Relaxed structures from a DFT study of a Si dangling bond (backed by three N) near the interface of Si3N4 on the polar faces of GaN

They can include metastable forms and reference structures, such as a clean host or a free molecule. Learned potentials proposed many of the starting structures, and made any amorphous part.

A reaction's end (Ga75H22N146Si50, net moment 1 μB), relaxed in HSE06:
293
Lattice="11.4786 0 0 -0.4415 11.4701 0 -0.2932 -0.2245 23.9293" pbc="T T T"
H 7.247 10.299 0.025
N 10.161 1.231 0.446
N 0.03 6.63 0.54
N 9.184 4.405 0.684
N 6.994 1.965 0.817
N 3.839 2.714 0.838
N 0.762 3.567 0.834
N 6.132 4.981 0.762
N 2.166 8.858 0.838
N 10.539 9.636 0.792
N 4.304 11.088 0.778
N 1.686 0.433 0.861
N 3.056 5.777 0.884
N 8.306 7.358 0.93
N 5.266 8.079 0.901
N 7.418 10.402 1.012
Ga 8.74 2.5 1.254
Ga 9.231 10.972 1.321
Ga 0.403 1.682 1.361
Ga 5.691 3.173 1.41
Ga 10.951 4.875 1.415
Ga 4.754 6.261 1.418
Ga 1.78 7.03 1.367
Ga 10.135 7.84 1.353
Ga 0.841 10.183 1.396
Ga 6.53 0.27 1.451
Ga 3.376 0.902 1.455
Ga 2.582 4.083 1.466
Ga 7.846 5.562 1.457
Ga 3.917 9.338 1.496
Ga 7 8.614 1.564
N 0.354 1.743 3.339
N 8.798 2.506 3.272
N 10.967 4.833 3.337
N 10.106 7.846 3.315
N 9.22 10.938 3.301
N 6.533 0.195 3.404
N 3.476 0.948 3.406
N 5.654 3.261 3.37
N 2.569 4 3.409
N 7.876 5.55 3.379
N 4.816 6.317 3.388
N 1.691 7.09 3.354
N 3.91 9.364 3.415
N 0.814 10.123 3.368
N 7.003 8.613 3.467
Ga 1.683 0.452 3.986
Ga 10.091 1.237 3.994
Ga 7.013 1.996 3.957
Ga 3.901 2.734 4.029
Ga 0.802 3.51 3.998
Ga 9.212 4.268 3.982
Ga 6.103 5.03 4.022
Ga 3.024 5.806 3.98
Ga -0.052 6.601 4.018
Ga 8.352 7.334 4.019
Ga 2.122 8.861 4.024
Ga 10.53 9.647 3.979
Ga 7.456 10.427 4.01
Ga 5.229 8.083 4.06
Ga 4.344 11.157 4.058
N 7.008 1.987 5.931
N 9.215 4.275 5.934
N 3.022 5.805 5.947
N 10.528 9.647 5.939
N 1.688 0.457 5.96
N 10.093 1.223 5.957
N 3.902 2.742 5.979
N 0.809 3.511 5.954
N 6.116 5.032 5.963
N -0.066 6.582 5.964
N 8.343 7.343 5.96
N 5.227 8.095 5.994
N 2.131 8.874 5.972
N 7.454 10.413 5.962
N 4.344 11.159 6.001
Ga 6.56 0.209 6.6
Ga 3.446 0.965 6.622
Ga 0.38 1.731 6.622
Ga 8.763 2.492 6.586
Ga 5.674 3.243 6.592
Ga 2.577 4.023 6.598
Ga 10.979 4.788 6.592
Ga 7.885 5.552 6.566
Ga 4.784 6.298 6.6
Ga 1.713 7.084 6.594
Ga 10.103 7.877 6.603
Ga 7.004 8.624 6.579
Ga 3.895 9.37 6.614
Ga 0.809 10.151 6.62
Ga 9.216 10.911 6.612
N 8.759 2.497 8.539
N 5.668 3.236 8.544
N 10.992 4.79 8.544
N 7.881 5.564 8.503
N 4.789 6.287 8.547
N 1.718 7.087 8.536
N 6.997 8.626 8.523
N 6.549 0.194 8.562
N 3.447 0.965 8.577
N 0.389 1.727 8.595
N 2.579 4.018 8.557
N 10.109 7.903 8.552
N 3.893 9.355 8.553
N 0.817 10.147 8.591
N 9.215 10.908 8.573
Ga 9.206 4.299 9.13
Ga -0.053 6.601 9.138
Ga 8.335 7.353 9.123
Ga 5.235 8.081 9.142
Ga 10.086 1.228 9.194
Ga 6.994 1.978 9.189
Ga 3.898 2.749 9.215
Ga 0.835 3.513 9.238
Ga 6.129 5.016 9.158
Ga 3.014 5.799 9.199
Ga 2.134 8.858 9.221
Ga 7.443 10.396 9.19
Ga 4.32 11.14 9.177
Ga 1.707 0.441 9.28
Ga 10.546 9.678 9.284
N 8.345 7.375 11.037
N 10.063 1.242 11.135
N 9.201 4.338 11.055
N 6.143 4.981 11.109
N 3.007 5.802 11.145
N -0.058 6.634 11.058
N 5.247 8.043 11.079
N 4.281 11.089 11.114
N 6.994 1.961 11.158
N 3.898 2.755 11.17
N 0.831 3.527 11.233
N 2.146 8.831 11.179
N 7.43 10.392 11.161
N 1.718 0.424 11.258
N 10.554 9.74 11.318
Ga 10.965 4.866 11.648
Ga 6.477 0.156 11.719
Ga 8.775 2.563 11.7
Ga 7.873 5.62 11.716
Ga 4.8 6.248 11.707
Ga 10.091 7.894 11.734
Ga 6.999 8.583 11.707
Ga 3.932 9.278 11.748
Ga 0.355 1.71 11.843
Ga 5.668 3.215 11.777
Ga 1.676 7.051 11.817
Ga 3.49 0.96 11.859
Ga 2.606 4.051 11.92
Ga 9.129 10.999 11.863
Ga 0.93 10.103 12.007
H 3.737 1.108 13.443
H 0.215 1.515 13.387
N 6.109 0.008 13.553
N 8.95 2.948 13.554
N 10.807 5.195 13.582
N 8.091 5.768 13.63
N 5.019 6.089 13.602
N 9.995 7.81 13.631
N 6.982 8.269 13.596
N 1.399 7.129 13.74
N 4.058 8.67 13.743
N 2.948 4.275 13.798
N 9.028 -0.006 13.939
N 5.573 3.124 13.874
H -0.007 4.531 14.005
N 1.566 9.811 13.962
H 6.54 3.381 14.104
Si 9.168 4.571 14.071
H 4.266 9.603 14.126
Si 8.401 7.408 14.152
Si 5.494 7.598 14.195
Si -0.219 6.832 14.265
Si 4.548 4.64 14.358
H 0.467 2.644 14.462
Si 2.382 8.334 14.482
H 9.325 10.969 14.487
Si 5.611 1.333 14.588
Si 6.962 11.175 14.623
Si 8.845 1.71 14.714
N 0.566 3.389 15.154
N 7.266 1.368 15.287
Si 2.183 3.908 15.272
Si 0.899 10.592 15.258
N 1.526 0.797 15.514
N 9.247 4.342 15.737
N 10.676 10.643 15.681
N 3.37 2.737 15.848
N 4.661 0.461 15.903
N 10.108 1.835 15.909
N 5.692 7.641 15.906
N 8.466 7.851 15.858
N 6.589 10.169 15.928
N -0.393 6.784 16.015
N 4.676 4.835 16.088
Si 10.634 3.453 16.171
N 2.805 8.037 16.172
Si -0.095 0.799 16.285
Si 3.026 1.175 16.282
H 7.046 4.081 16.329
H 9.104 5.132 16.348
N 1.94 5.251 16.403
Si 7.035 8.582 16.439
Si 9.804 7.58 16.899
Si 4.376 7.923 16.901
N 1.288 10.02 16.897
Si 5.273 10.861 16.919
Si 4.529 3.341 16.985
H 6.394 2.038 17.076
Si 3.429 5.393 17.209
Si 0.487 5.747 17.156
Si -0.362 10.193 17.301
N 4.246 9.572 17.523
N 11.073 4.206 17.616
Si 2.512 9.158 17.6
N 5.665 2.335 17.726
H 6.807 6.055 17.849
N 2.59 1.352 17.927
N 10.301 8.909 17.938
N -0.142 0.309 18.006
N 9.401 6.426 18.09
N 4.056 6.696 18.104
N 6.841 0.115 18.177
N 3.493 4.001 18.206
N 7.083 8.764 18.153
H 2.036 0.614 18.334
N 0.602 6.744 18.588
H 8.734 2.139 18.692
Si 7.93 5.989 18.8
Si 2.676 2.723 18.942
Si 7.366 10.357 18.879
N 9.652 2.204 19.121
Si 10.063 3.885 19.05
Si 5.895 1.268 19.158
N 8.356 4.423 19.341
N 2.111 8.842 19.334
Si 10.366 0.68 19.422
Si 10.568 6.509 19.377
N 8.977 10.669 19.498
Si 10.107 9.293 19.638
Si 6.502 8.12 19.718
Si 4.275 6.272 19.823
Si 1.602 7.261 19.937
N 4.977 -0.077 19.958
N 1.305 3.026 19.971
N 3.821 2.284 20.12
N 10.932 4.973 20.076
N 5.427 4.898 20.177
N 2.563 5.857 20.271
N 7.499 6.855 20.25
N 9.895 7.77 20.318
N 4.896 7.92 20.27
N 6.64 9.748 20.317
N 6.399 2.474 20.364
Si 7.11 4.041 20.438
N 2.14 0.315 20.507
Si 1.127 4.654 20.613
N -0.026 9.886 20.586
Si 1.719 10.058 20.576
Si 3.773 0.724 20.803
Si 4.898 3.358 20.759
Si 4.783 9.734 20.802
N 10.992 0.931 21.139
Si 1.133 1.597 21.055
H -0.383 10.698 21.102
N 0.694 7.357 21.548
Si 8.691 7.368 21.47
H 0.149 8.217 21.498
N 3.141 9.882 21.67
Si 7.263 10.086 21.915
N 8.371 0.273 22.154
N 7.364 4.297 22.175
N 0.772 4.825 22.322
N 8.2 8.737 22.323
N 4.518 3.627 22.415
N 9.544 6.021 22.361
N 5.532 10.142 22.401
H 7.569 0.816 22.489
N 4.074 0.933 22.477
Si 9.808 1.252 22.507
N 1.676 2.298 22.54
N 10.122 3.027 22.526
H 5.489 6.112 22.563
Si -0.169 6.23 22.643
Si 8.97 4.391 22.838
Si 5.786 4.715 22.941
Si 3.427 2.401 23.047
Si 0.379 3.348 23.042
Si 4.054 10.823 22.957
H 1.929 8.636 23.748
H 10.176 9.396 23.703
H 5.013 7.908 23.813
H 7.962 7.293 23.85
